Relaxed structures: Pbam Ru5Si3(010) on Fm-3m Cu(100)

4 cells of Ru5Si3(010) on 13 of Cu(100), with [001] along [01-2]; the film is strained by +3.1% and −4.5% in the plane and +1.2% along its normal. The learned potential PET-MAD placed the film on the substrate, for up to three pairs of terminations. DFT then relaxed up to 6 Å on each side of the interface, with the rest of the substrate held and the rest of the film rigid, and the same atoms of each slab alone.

The interface (91 Cu, 60 Ru and 36 Si atoms), relaxed in r2SCAN+rVV10:
187
Lattice="2.5239 7.5718 0 -10.0957 2.5239 0 0 0 40.32" pbc="T T F"
Cu -7.572 2.523 7.321
Cu -5.048 2.523 7.321
Cu -2.524 2.523 7.321
Cu 0 2.523 7.321
Cu -7.572 5.047 7.321
Cu -5.048 5.047 7.321
Cu -2.524 5.047 7.321
Cu 0 5.047 7.321
Cu -7.572 7.571 7.321
Cu -5.048 7.571 7.321
Cu -2.524 7.571 7.321
Cu 0 7.57 7.321
Cu 2.524 7.571 7.321
Cu -3.787 1.261 9.039
Cu -1.263 1.261 9.039
Cu -8.834 3.784 9.039
Cu -6.311 3.785 9.039
Cu -3.787 3.784 9.039
Cu -1.263 3.784 9.039
Cu 1.261 3.784 9.039
Cu -6.311 6.308 9.039
Cu -3.787 6.308 9.039
Cu -1.263 6.308 9.039
Cu 1.261 6.308 9.039
Cu -6.311 8.832 9.039
Cu -3.787 8.832 9.039
Cu 0.001 0.001 10.817
Cu -7.571 2.525 10.817
Cu -5.047 2.525 10.817
Cu -2.523 2.525 10.817
Cu 0.001 2.525 10.817
Cu -7.571 5.049 10.817
Cu -5.047 5.049 10.817
Cu -2.523 5.049 10.817
Cu 0.001 5.049 10.817
Cu -7.571 7.573 10.817
Cu -5.047 7.573 10.817
Cu -2.523 7.573 10.817
Cu 0.001 7.573 10.817
Cu -3.786 1.262 12.571
Cu -1.262 1.262 12.571
Cu -8.834 3.786 12.571
Cu -6.31 3.786 12.571
Cu -3.786 3.786 12.571
Cu -1.262 3.786 12.571
Cu 1.262 3.786 12.571
Cu -6.31 6.31 12.571
Cu -3.786 6.31 12.571
Cu -1.262 6.31 12.571
Cu 1.262 6.31 12.571
Cu -6.31 8.834 12.571
Cu -3.786 8.834 12.571
Cu -5.066 5.043 14.341
Cu -2.507 5.033 14.345
Cu -2.495 7.537 14.349
Cu -0.005 0.015 14.357
Cu -7.583 2.548 14.362
Cu -2.549 2.532 14.385
Cu -0.013 2.531 14.378
Cu -5.067 2.553 14.353
Cu -7.579 5.025 14.383
Cu 0.004 5.066 14.377
Cu -5.029 7.549 14.377
Cu -7.563 7.552 14.367
Cu 0.01 7.569 14.361
Cu -3.828 1.223 16.097
Cu -1.307 3.847 16.145
Cu -3.648 6.225 16.121
Cu -8.823 6.303 16.132
Cu -6.303 8.849 16.076
Cu -3.751 8.862 16.052
Cu -1.285 1.262 16.154
Cu -8.9 3.775 16.23
Cu -3.942 3.85 16.158
Cu -6.251 6.203 16.161
Cu 1.303 6.339 16.166
Cu -6.429 3.791 16.289
Cu -1.166 6.306 16.26
Cu -4.848 7.514 17.634
Cu -2.742 2.575 17.713
Cu -7.36 7.567 17.822
Cu -5.247 2.455 17.948
Cu -0.181 2.598 17.919
Cu -7.745 2.311 17.989
Cu 0.179 5.007 17.971
Cu -2.404 7.588 17.97
Cu 0.079 7.724 18.033
Cu -2.433 4.98 18.134
Cu -7.732 5.161 18.07
Cu 2.462 7.521 18.127
Cu -5.106 5.089 18.281
Si -9.224 4.026 19.69
Si -4.169 3.303 19.796
Si 1.725 5.721 19.767
Si -3.409 6.518 19.822
Ru -1.808 2.534 19.921
Ru -6.774 3.6 19.872
Ru -0.896 6.318 19.868
Ru -5.689 7.557 19.858
Ru -2.926 8.809 20.384
Ru 0.548 3.817 20.471
Ru 1.573 7.798 20.729
Si -7.174 5.825 20.805
Ru -4.892 5.213 21.097
Si -0.703 8.303 21.166
Si -5.374 9.464 21.195
Si -1.654 4.466 21.279
Ru -8.602 4.066 21.932
Ru -7.372 8.022 21.929
Ru -3.526 2.966 22.031
Ru -2.414 6.612 22.066
Ru -6.136 3.208 22.417
Ru 0.174 5.926 22.372
Ru -4.739 7.493 22.435
Ru -0.959 2.294 22.485
Si 0.921 3.78 23.064
Si 1.899 7.594 23.237
Ru -6.799 5.73 23.303
Si -4.339 5.107 23.402
Si -2.921 8.815 23.384
Ru -0.642 8.288 23.553
Ru -2.016 4.527 23.669
Ru -5.901 9.585 23.67
Ru -8.107 7.975 24.625
Si -1.767 2.392 24.693
Ru -4.296 3.018 24.704
Si -6.825 3.706 24.665
Ru -9.283 4.387 24.667
Si -0.456 6.186 24.67
Ru -3.04 6.819 24.723
Si -5.591 7.435 24.671
Ru -0.314 4.078 25.736
Ru -5.362 5.34 25.736
Ru 0.948 7.864 25.736
Ru -4.1 9.126 25.736
Si -3.001 4.771 26.009
Si -8.049 6.033 26.009
Si -1.739 8.557 26.009
Si -6.787 9.819 26.009
Ru -2.566 2.582 26.901
Ru -7.613 3.844 26.901
Ru -1.304 6.368 26.901
Ru -6.351 7.63 26.901
Ru -0.043 1.951 27.356
Ru -5.091 3.212 27.356
Ru 1.219 5.737 27.356
Ru -3.829 6.998 27.356
Si -0.476 4.139 28.248
Si -5.524 5.401 28.248
Si 0.786 7.925 28.248
Si -4.262 9.187 28.248
Ru -2.828 4.709 28.487
Ru -7.876 5.971 28.487
Ru -1.567 8.495 28.487
Ru -6.614 9.757 28.487
Ru -1.8 2.398 29.648
Si -4.29 3.033 29.577
Ru -6.848 3.66 29.648
Si -9.338 4.295 29.577
Ru -0.538 6.184 29.648
Si -3.028 6.819 29.577
Ru -5.586 7.446 29.648
Si -8.076 8.081 29.577
Ru 0.521 3.877 30.629
Ru -4.527 5.139 30.629
Ru 1.783 7.663 30.629
Ru -3.265 8.925 30.629
Si -1.931 4.484 30.801
Si -6.979 5.746 30.801
Si -0.669 8.27 30.801
Si -5.717 9.532 30.801
Ru -3.638 2.845 31.864
Ru -8.686 4.107 31.864
Ru -2.376 6.631 31.864
Ru -7.424 7.893 31.864
Ru -1.046 2.225 32.29
Ru -6.094 3.487 32.29
Ru 0.216 6.011 32.29
Ru -4.832 7.273 32.29
Si 1.101 3.767 33.005
Si -3.946 5.029 33.005
Si 2.363 7.553 33.005
Si -2.684 8.815 33.005
Ru -1.546 4.384 33.1
Ru -6.594 5.646 33.1
Ru -0.284 8.17 33.1
Ru -5.332 9.432 33.1

The strained slab of Pbam Ru5Si3(010) alone (60 Ru and 36 Si atoms), relaxed in r2SCAN+rVV10:
96
Lattice="2.5239 7.5718 0 -10.0957 2.5239 0 0 0 26.88" pbc="T T F"
Si -4.208 3.038 6.747
Si -9.262 4.415 6.811
Si -3.165 6.72 6.8
Ru -1.797 2.349 6.905
Ru -6.824 3.709 6.894
Ru -0.641 6.371 6.935
Si -8.26 7.905 6.873
Ru -5.735 7.601 6.961
Ru -2.969 8.871 7.65
Ru 2.171 7.579 7.655
Si -2.051 4.548 7.801
Ru -4.575 5.139 7.778
Ru 0.281 3.922 7.915
Si -6.902 5.762 8.016
Si -7.845 1.971 8.168
Si -0.276 8.242 8.238
Ru -3.478 2.883 9.036
Ru -8.514 4.204 9.05
Ru -2.267 6.644 9.072
Ru -7.347 7.853 9.097
Ru -1.014 2.058 9.448
Ru -6.033 3.393 9.443
Ru 0.33 6.104 9.446
Ru -4.76 7.272 9.44
Si -4.237 5.053 10.247
Si 0.765 3.812 10.316
Si 2.054 7.567 10.322
Si -3.079 8.83 10.275
Ru -1.779 4.481 10.403
Ru -6.926 5.753 10.561
Ru -0.763 8.307 10.615
Ru -5.75 9.554 10.551
Si -1.755 2.418 11.685
Ru -4.246 3.063 11.687
Si -6.803 3.647 11.682
Ru -9.304 4.291 11.698
Si -0.481 6.178 11.688
Ru -3.01 6.739 11.681
Si -5.503 7.453 11.693
Ru -8.053 8.045 11.707
Ru -0.292 4.065 12.739
Ru -5.34 5.327 12.739
Ru 0.97 7.851 12.739
Ru -4.078 9.113 12.739
Si -2.978 4.758 13.012
Si -8.026 6.02 13.012
Si -1.717 8.544 13.012
Si -6.764 9.806 13.012
Ru -2.543 2.569 13.904
Ru -7.591 3.831 13.904
Ru -1.281 6.355 13.904
Ru -6.329 7.617 13.904
Ru -0.021 1.938 14.358
Ru -5.069 3.2 14.358
Ru 1.241 5.724 14.358
Ru -3.807 6.986 14.358
Si -0.454 4.127 15.25
Si -5.502 5.389 15.25
Si 0.808 7.912 15.25
Si -4.24 9.175 15.25
Ru -2.806 4.696 15.49
Ru -7.854 5.958 15.49
Ru -1.544 8.482 15.49
Ru -6.592 9.744 15.49
Si -4.268 3.02 16.58
Si -9.316 4.282 16.58
Si -3.006 6.806 16.58
Si -8.054 8.068 16.58
Ru -1.778 2.386 16.651
Ru -6.825 3.647 16.651
Ru -0.516 6.171 16.651
Ru -5.564 7.433 16.651
Ru 0.543 3.865 17.632
Ru -4.505 5.127 17.632
Ru 1.805 7.65 17.632
Ru -3.243 8.912 17.632
Si -1.909 4.471 17.804
Si -6.957 5.733 17.804
Si -0.647 8.257 17.804
Si -5.695 9.519 17.804
Ru -3.616 2.832 18.867
Ru -8.664 4.094 18.867
Ru -2.354 6.618 18.867
Ru -7.402 7.88 18.867
Ru -1.024 2.212 19.292
Ru -6.072 3.474 19.292
Ru 0.238 5.998 19.292
Ru -4.81 7.26 19.292
Si 1.124 3.754 20.008
Si -3.924 5.016 20.008
Si 2.386 7.54 20.008
Si -2.662 8.802 20.008
Ru -1.524 4.371 20.102
Ru -6.572 5.633 20.102
Ru -0.262 8.157 20.102
Ru -5.31 9.419 20.102

The interface (91 Cu, 60 Ru and 36 Si atoms), relaxed in r2SCAN+rVV10:
187
Lattice="2.5239 7.5718 0 -10.0957 2.5239 0 0 0 40.32" pbc="T T F"
Cu -7.572 2.523 7.302
Cu -5.048 2.523 7.302
Cu -2.524 2.523 7.302
Cu 0 2.523 7.302
Cu -7.572 5.047 7.302
Cu -5.048 5.047 7.302
Cu -2.524 5.047 7.302
Cu 0 5.047 7.302
Cu -7.572 7.571 7.302
Cu -5.048 7.571 7.302
Cu -2.524 7.571 7.302
Cu 0 7.57 7.302
Cu 2.524 7.571 7.302
Cu -3.787 1.261 9.02
Cu -1.263 1.261 9.02
Cu -8.834 3.784 9.02
Cu -6.311 3.785 9.02
Cu -3.787 3.784 9.02
Cu -1.263 3.784 9.02
Cu 1.261 3.784 9.02
Cu -6.311 6.308 9.02
Cu -3.787 6.308 9.02
Cu -1.263 6.308 9.02
Cu 1.261 6.308 9.02
Cu -6.311 8.832 9.02
Cu -3.787 8.832 9.02
Cu 0.001 0.001 10.798
Cu -7.571 2.525 10.798
Cu -5.047 2.525 10.798
Cu -2.523 2.525 10.798
Cu 0.001 2.525 10.798
Cu -7.571 5.049 10.798
Cu -5.047 5.049 10.798
Cu -2.523 5.049 10.798
Cu 0.001 5.049 10.798
Cu -7.571 7.573 10.798
Cu -5.047 7.573 10.798
Cu -2.523 7.573 10.798
Cu 0.001 7.573 10.798
Cu -3.786 1.262 12.552
Cu -1.262 1.262 12.552
Cu -8.834 3.786 12.552
Cu -6.31 3.786 12.552
Cu -3.786 3.786 12.552
Cu -1.262 3.786 12.552
Cu 1.262 3.786 12.552
Cu -6.31 6.31 12.552
Cu -3.786 6.31 12.552
Cu -1.262 6.31 12.552
Cu 1.262 6.31 12.552
Cu -6.31 8.834 12.552
Cu -3.786 8.834 12.552
Cu -2.498 2.49 14.331
Cu -5.064 5.078 14.342
Cu -2.534 5.066 14.326
Cu -2.547 7.573 14.33
Cu 0.022 7.554 14.343
Cu -10.088 2.533 14.37
Cu -7.576 2.523 14.367
Cu -5.04 2.518 14.358
Cu 0.022 2.514 14.351
Cu 0.004 5.041 14.373
Cu -7.582 5.067 14.353
Cu -7.577 7.574 14.373
Cu -5.069 7.575 14.363
Cu -3.748 3.823 16.036
Cu -3.699 1.199 16.098
Cu -1.275 3.739 16.067
Cu -6.311 3.829 16.084
Cu -1.374 6.339 16.11
Cu 1.253 6.327 16.149
Cu -3.755 8.781 16.141
Cu -1.179 1.256 16.23
Cu -8.808 3.837 16.199
Cu -8.827 6.289 16.211
Cu -6.364 6.316 16.232
Cu -3.88 6.336 16.201
Cu -6.315 8.84 16.17
Cu -4.855 2.532 17.677
Cu -0.206 5.045 17.729
Cu -7.453 2.567 17.787
Cu -2.392 2.601 17.911
Cu -5.171 4.896 17.947
Cu -2.672 5.046 17.889
Cu -9.982 2.535 18.037
Cu 0.014 7.463 17.95
Cu -7.664 7.655 17.982
Cu 0.102 2.586 18.136
Cu -5.151 7.63 18.073
Cu -2.617 7.575 18.113
Cu -7.562 5.083 18.347
Si -3.617 1.305 19.54
Ru -1.263 1.194 19.818
Ru -5.979 2.291 19.775
Si -8.329 2.895 19.933
Ru 0.79 4.757 19.866
Ru -4.171 6.091 19.872
Ru -3.586 3.705 19.991
Si -1.634 5.424 19.971
Si -6.641 6.712 19.98
Ru -7.636 9.062 20.561
Ru -8.902 5.057 20.716
Ru -2.6 7.698 20.84
Ru -6.25 4.459 21.029
Ru -1.232 3.338 21.179
Ru -0.137 6.924 21.183
Ru -5.174 8.281 21.192
Ru -3.478 1.884 22.014
Si -0.916 1.076 22.178
Si -6.003 2.324 22.237
Si -4.84 6.111 22.224
Ru -7.402 6.777 22.246
Si 0.355 4.886 22.284
Ru -2.527 5.463 22.264
Ru -8.616 3.011 22.357
Si -0.991 7.276 23.331
Ru 0.413 2.783 23.398
Si -2.103 3.433 23.414
Ru -4.697 3.971 23.448
Si -7.149 4.702 23.352
Ru 1.715 6.579 23.378
Ru -3.405 7.822 23.43
Si -5.945 8.45 23.414
Ru -2.01 1.307 24.392
Ru -0.725 5.143 24.448
Ru -6.999 2.581 24.493
Ru -5.736 6.348 24.477
Si -4.658 1.997 24.842
Si -9.747 3.292 24.837
Si -3.385 5.785 24.796
Si -8.475 7.072 24.83
Ru -2.931 3.607 25.635
Ru -7.979 4.869 25.635
Ru -1.669 7.393 25.635
Ru -6.716 8.655 25.635
Ru -0.408 2.976 26.09
Ru -5.456 4.238 26.09
Ru 0.854 6.762 26.09
Ru -4.194 8.024 26.09
Si -2.103 1.379 26.982
Si -7.151 2.641 26.982
Si -0.841 5.165 26.982
Si -5.889 6.427 26.982
Ru -4.464 1.951 27.255
Ru -9.512 3.213 27.255
Ru -3.202 5.737 27.255
Ru -8.25 6.998 27.255
Si 0.385 2.799 28.311
Ru -2.151 3.43 28.32
Si -4.663 4.061 28.311
Ru -7.199 4.692 28.32
Si 1.647 6.585 28.311
Ru -0.889 7.216 28.32
Si -3.401 7.847 28.311
Ru -5.937 8.478 28.32
Ru -1.084 1.119 29.401
Ru -6.132 2.38 29.401
Ru 0.178 4.904 29.401
Ru -4.87 6.166 29.401
Si -3.428 1.661 29.761
Si -8.476 2.923 29.761
Si -2.167 5.447 29.761
Si -7.214 6.709 29.761
Ru -3.912 3.854 30.552
Ru -8.96 5.116 30.552
Ru -2.65 7.64 30.552
Ru -7.698 8.902 30.552
Ru -1.389 3.273 30.957
Ru -6.437 4.535 30.957
Ru -0.127 7.059 30.957
Ru -5.175 8.321 30.957
Si -0.821 1.098 31.851
Si -5.869 2.36 31.851
Si 0.441 4.884 31.851
Si -4.607 6.146 31.851
Ru -3.532 1.753 32.285
Ru -8.58 3.015 32.285
Ru -2.27 5.538 32.285
Ru -7.318 6.801 32.285
Ru 0.256 2.909 33.117
Ru -4.792 4.171 33.117
Ru 1.518 6.695 33.117
Ru -3.53 7.957 33.117
Si -2.18 3.396 33.216
Si -7.228 4.658 33.216
Si -0.918 7.182 33.216
Si -5.966 8.444 33.216

The strained slab of Pbam Ru5Si3(010) alone (60 Ru and 36 Si atoms), relaxed in r2SCAN+rVV10:
96
Lattice="2.5239 7.5718 0 -10.0957 2.5239 0 0 0 26.88" pbc="T T F"
Ru -0.535 0.976 6.774
Ru -5.585 2.24 6.773
Ru 0.73 4.762 6.776
Ru -4.317 6.023 6.778
Si -3.002 1.605 6.857
Si -8.051 2.868 6.856
Si -1.74 5.393 6.856
Si -6.787 6.654 6.856
Ru -3.783 3.85 7.629
Ru -8.83 5.114 7.63
Ru -2.519 7.643 7.629
Ru -7.567 8.902 7.629
Ru -1.351 3.21 7.992
Ru -6.4 4.472 7.991
Ru -0.09 6.994 7.992
Ru -5.138 8.257 7.992
Si -1.012 1.083 9.082
Si -6.06 2.345 9.082
Si 0.25 4.869 9.084
Si -4.798 6.131 9.084
Ru -3.603 1.736 9.23
Ru -8.653 2.997 9.229
Ru -2.345 5.522 9.227
Ru -7.391 6.784 9.228
Ru 0.433 2.783 10.213
Ru -4.615 4.044 10.213
Ru 1.696 6.57 10.213
Ru -3.351 7.832 10.213
Si -2.072 3.417 10.284
Si -7.12 4.679 10.284
Si -0.811 7.201 10.284
Si -5.858 8.463 10.284
Ru -1.909 1.315 11.366
Ru -6.958 2.577 11.366
Ru -0.648 5.101 11.366
Ru -5.696 6.363 11.366
Si -4.623 2.023 11.706
Si -9.67 3.285 11.705
Si -3.36 5.809 11.705
Si -8.409 7.071 11.706
Ru -2.886 3.605 12.518
Ru -7.934 4.867 12.518
Ru -1.624 7.391 12.518
Ru -6.672 8.653 12.518
Ru -0.363 2.974 12.973
Ru -5.411 4.236 12.973
Ru 0.899 6.76 12.973
Ru -4.149 8.022 12.973
Si -2.058 1.377 13.865
Si -7.106 2.639 13.865
Si -0.796 5.163 13.865
Si -5.844 6.425 13.865
Ru -4.419 1.949 14.137
Ru -9.467 3.211 14.137
Ru -3.157 5.734 14.137
Ru -8.205 6.997 14.137
Si 0.43 2.797 15.194
Ru -2.106 3.428 15.203
Si -4.618 4.059 15.194
Ru -7.154 4.69 15.203
Si 1.692 6.583 15.194
Ru -0.844 7.214 15.203
Si -3.356 7.845 15.194
Ru -5.892 8.476 15.203
Ru -1.039 1.117 16.284
Ru -6.087 2.378 16.284
Ru 0.223 4.902 16.284
Ru -4.825 6.164 16.284
Si -3.383 1.659 16.644
Si -8.431 2.921 16.644
Si -2.122 5.445 16.644
Si -7.169 6.707 16.644
Ru -3.867 3.852 17.435
Ru -8.915 5.114 17.435
Ru -2.605 7.638 17.435
Ru -7.653 8.9 17.435
Ru -1.344 3.271 17.84
Ru -6.392 4.533 17.84
Ru -0.082 7.057 17.84
Ru -5.13 8.319 17.84
Si -0.776 1.096 18.734
Si -5.824 2.358 18.734
Si 0.486 4.882 18.734
Si -4.562 6.144 18.734
Ru -3.487 1.751 19.168
Ru -8.535 3.013 19.168
Ru -2.225 5.536 19.168
Ru -7.273 6.799 19.168
Ru 0.301 2.907 20
Ru -4.747 4.169 20
Ru 1.563 6.693 20
Ru -3.485 7.955 20
Si -2.135 3.394 20.099
Si -7.183 4.656 20.099
Si -0.873 7.18 20.099
Si -5.921 8.442 20.099

The interface (91 Cu, 60 Ru and 36 Si atoms), relaxed in r2SCAN+rVV10:
187
Lattice="2.5239 7.5718 0 -10.0957 2.5239 0 0 0 40.32" pbc="T T F"
Cu -7.572 2.523 7.293
Cu -5.048 2.523 7.293
Cu -2.524 2.523 7.293
Cu 0 2.523 7.293
Cu -7.572 5.047 7.293
Cu -5.048 5.047 7.293
Cu -2.524 5.047 7.293
Cu 0 5.047 7.293
Cu -7.572 7.571 7.293
Cu -5.048 7.571 7.293
Cu -2.524 7.571 7.293
Cu 0 7.57 7.293
Cu 2.524 7.571 7.293
Cu -3.787 1.261 9.011
Cu -1.263 1.261 9.011
Cu -8.834 3.784 9.011
Cu -6.311 3.785 9.011
Cu -3.787 3.784 9.011
Cu -1.263 3.784 9.011
Cu 1.261 3.784 9.011
Cu -6.311 6.308 9.011
Cu -3.787 6.308 9.011
Cu -1.263 6.308 9.011
Cu 1.261 6.308 9.011
Cu -6.311 8.832 9.011
Cu -3.787 8.832 9.011
Cu 0.001 0.001 10.789
Cu -7.571 2.525 10.789
Cu -5.047 2.525 10.789
Cu -2.523 2.525 10.789
Cu 0.001 2.525 10.789
Cu -7.571 5.049 10.789
Cu -5.047 5.049 10.789
Cu -2.523 5.049 10.789
Cu 0.001 5.049 10.789
Cu -7.571 7.573 10.789
Cu -5.047 7.573 10.789
Cu -2.523 7.573 10.789
Cu 0.001 7.573 10.789
Cu -3.786 1.262 12.543
Cu -1.262 1.262 12.543
Cu -8.834 3.786 12.543
Cu -6.31 3.786 12.543
Cu -3.786 3.786 12.543
Cu -1.262 3.786 12.543
Cu 1.262 3.786 12.543
Cu -6.31 6.31 12.543
Cu -3.786 6.31 12.543
Cu -1.262 6.31 12.543
Cu 1.262 6.31 12.543
Cu -6.31 8.834 12.543
Cu -3.786 8.834 12.543
Cu -7.582 2.529 14.325
Cu -0.016 2.543 14.337
Cu -5.06 2.559 14.305
Cu -2.543 2.561 14.327
Cu -5.06 5.06 14.322
Cu -2.503 5.051 14.325
Cu 0.001 5.064 14.347
Cu -2.498 7.549 14.323
Cu 0.007 7.543 14.32
Cu -7.57 10.062 14.316
Cu -7.593 5.042 14.354
Cu -7.558 7.567 14.352
Cu -5.029 7.573 14.361
Cu -1.293 1.244 16.004
Cu -3.79 1.273 16.017
Cu -8.904 3.714 16.113
Cu 1.202 3.825 16.104
Cu -3.909 3.861 16.143
Cu -6.285 6.27 16.115
Cu -3.653 6.254 16.102
Cu -3.725 8.893 16.057
Cu -6.378 3.788 16.161
Cu -1.353 3.869 16.166
Cu -1.12 6.291 16.238
Cu 1.349 6.302 16.213
Cu -6.27 8.845 16.157
Cu -0.231 2.428 17.748
Cu -2.761 2.545 17.74
Cu -4.814 7.537 17.675
Cu -7.777 5.054 17.785
Cu -2.305 7.676 17.826
Cu -7.41 7.494 17.923
Cu 0.24 7.737 17.9
Cu -7.586 2.448 18.027
Cu -5.219 2.543 17.988
Cu 0.078 4.891 18.145
Cu -5.191 5.155 18.108
Cu -9.957 2.528 18.213
Cu -2.523 5.147 18.195
Si -4.155 3.622 19.688
Si 1.653 6.096 19.749
Si 0.765 2.31 19.774
Si -3.384 7.33 19.799
Ru -5.761 8.086 19.831
Ru -1.691 3.115 19.855
Ru -6.907 4.191 19.905
Ru -0.839 6.687 19.858
Ru -0.862 0.688 20.812
Si -3.345 1.281 20.79
Ru -5.761 1.968 20.766
Si -8.507 2.567 20.848
Si -7.223 6.372 20.805
Ru 0.435 4.454 20.928
Si -2.278 5.109 20.902
Ru -4.712 5.685 20.881
Ru -3.564 3.37 21.979
Ru -8.625 4.662 22.032
Ru -2.426 7.213 22.044
Ru -7.443 8.466 22.002
Si 0.299 6.524 22.214
Si -4.772 7.785 22.185
Si -0.916 2.711 22.283
Si -5.93 3.953 22.308
Ru -2.608 1.105 23.093
Ru -7.645 2.364 23.07
Ru -1.359 4.919 23.104
Ru -6.411 6.176 23.096
Ru -0.09 0.496 23.548
Ru -5.13 1.778 23.552
Ru 1.164 4.269 23.562
Ru -3.904 5.497 23.553
Si -3.483 3.36 24.515
Si -8.555 4.63 24.533
Si -2.233 7.15 24.518
Si -7.26 8.409 24.493
Ru -1.123 2.779 24.717
Ru -6.191 4.043 24.727
Ru 0.146 6.559 24.708
Ru -4.889 7.816 24.693
Si -0.917 0.665 25.785
Ru -3.442 1.3 25.787
Si -5.965 1.927 25.785
Ru -8.49 2.562 25.787
Si 0.345 4.451 25.785
Ru -2.18 5.086 25.787
Si -4.703 5.713 25.785
Ru -7.228 6.348 25.787
Ru 0.552 2.336 26.867
Ru -4.496 3.598 26.867
Ru 1.814 6.122 26.867
Ru -3.234 7.384 26.867
Si -2.135 3.029 27.14
Si -7.182 4.291 27.14
Si -0.873 6.815 27.14
Si -5.921 8.077 27.14
Ru -1.699 0.84 28.032
Ru -6.747 2.102 28.032
Ru -0.438 4.626 28.032
Ru -5.485 5.888 28.032
Ru -4.217 1.458 28.493
Ru -9.265 2.72 28.493
Ru -2.955 5.243 28.493
Ru -8.003 6.505 28.493
Si 0.335 2.386 29.312
Si -4.713 3.648 29.312
Si 1.597 6.171 29.312
Si -3.451 7.433 29.312
Ru -2.01 2.963 29.718
Ru -7.058 4.225 29.718
Ru -0.748 6.749 29.718
Ru -5.796 8.011 29.718
Ru -0.88 0.604 30.674
Si -3.411 1.294 30.727
Ru -5.928 1.865 30.674
Si -8.459 2.556 30.727
Ru 0.382 4.389 30.674
Si -2.149 5.079 30.727
Ru -4.666 5.651 30.674
Si -7.197 6.342 30.727
Si -1.073 2.719 32.045
Ru -3.712 3.405 32.022
Si -6.121 3.981 32.045
Ru -8.76 4.667 32.022
Si 0.189 6.505 32.045
Ru -2.45 7.191 32.022
Si -4.859 7.767 32.045
Ru -7.498 8.453 32.022
Ru -2.647 1.078 32.943
Ru -7.695 2.34 32.943
Ru -1.385 4.864 32.943
Ru -6.433 6.126 32.943
Ru -0.187 0.5 33.149
Ru -5.235 1.762 33.149
Ru 1.075 4.286 33.149
Ru -3.973 5.548 33.149

The strained slab of Pbam Ru5Si3(010) alone (60 Ru and 36 Si atoms), relaxed in r2SCAN+rVV10:
96
Lattice="2.5239 7.5718 0 -10.0957 2.5239 0 0 0 26.88" pbc="T T F"
Si 0.608 2.311 6.734
Si -4.44 3.573 6.734
Si 1.87 6.097 6.734
Si -3.178 7.359 6.734
Ru -1.897 2.985 6.832
Ru -6.945 4.247 6.832
Ru -0.635 6.771 6.832
Ru -5.683 8.033 6.832
Si -3.41 1.306 7.806
Si -8.458 2.568 7.806
Si -2.148 5.092 7.806
Si -7.196 6.354 7.806
Ru -0.852 0.68 7.861
Ru -5.9 1.942 7.861
Ru 0.41 4.466 7.861
Ru -4.638 5.728 7.861
Ru -3.615 3.41 8.991
Ru -8.663 4.673 8.991
Ru -2.353 7.197 8.991
Ru -7.401 8.458 8.991
Si -0.964 2.743 9.188
Si -6.011 4.005 9.187
Si 0.298 6.529 9.187
Si -4.75 7.791 9.187
Ru -2.604 1.128 10.082
Ru -7.652 2.39 10.082
Ru -1.342 4.914 10.082
Ru -6.39 6.176 10.082
Ru -0.083 0.5 10.527
Ru -5.131 1.762 10.526
Ru 1.179 4.286 10.526
Ru -3.869 5.548 10.526
Si -3.483 3.379 11.498
Si -8.531 4.641 11.498
Si -2.221 7.165 11.498
Si -7.269 8.426 11.498
Ru -1.106 2.784 11.685
Ru -6.154 4.046 11.685
Ru 0.156 6.57 11.685
Ru -4.892 7.832 11.685
Si -0.902 0.675 12.762
Ru -3.427 1.31 12.764
Si -5.95 1.937 12.762
Ru -8.474 2.572 12.764
Si 0.36 4.461 12.762
Ru -2.165 5.096 12.764
Si -4.688 5.723 12.762
Ru -7.213 6.357 12.764
Ru 0.567 2.346 13.844
Ru -4.481 3.608 13.844
Ru 1.829 6.132 13.844
Ru -3.219 7.394 13.844
Si -2.119 3.039 14.117
Si -7.167 4.301 14.117
Si -0.857 6.825 14.117
Si -5.905 8.087 14.117
Ru -1.684 0.85 15.009
Ru -6.732 2.112 15.009
Ru -0.422 4.636 15.009
Ru -5.47 5.898 15.009
Ru -4.202 1.467 15.47
Ru -9.25 2.729 15.47
Ru -2.94 5.253 15.47
Ru -7.988 6.515 15.47
Si 0.35 2.395 16.289
Si -4.698 3.657 16.289
Si 1.612 6.181 16.289
Si -3.436 7.443 16.289
Ru -1.995 2.973 16.695
Ru -7.043 4.235 16.695
Ru -0.733 6.759 16.695
Ru -5.781 8.021 16.695
Ru -0.865 0.613 17.651
Si -3.396 1.303 17.704
Ru -5.913 1.875 17.651
Si -8.444 2.565 17.704
Ru 0.397 4.399 17.651
Si -2.134 5.089 17.704
Ru -4.651 5.661 17.651
Si -7.182 6.351 17.704
Si -1.058 2.729 19.022
Ru -3.697 3.415 18.999
Si -6.106 3.991 19.022
Ru -8.745 4.677 18.999
Si 0.204 6.515 19.022
Ru -2.435 7.201 18.999
Si -4.844 7.777 19.022
Ru -7.483 8.463 18.999
Ru -2.632 1.088 19.92
Ru -7.68 2.35 19.92
Ru -1.37 4.874 19.92
Ru -6.418 6.136 19.92
Ru -0.172 0.51 20.126
Ru -5.22 1.772 20.126
Ru 1.09 4.296 20.126
Ru -3.958 5.558 20.126
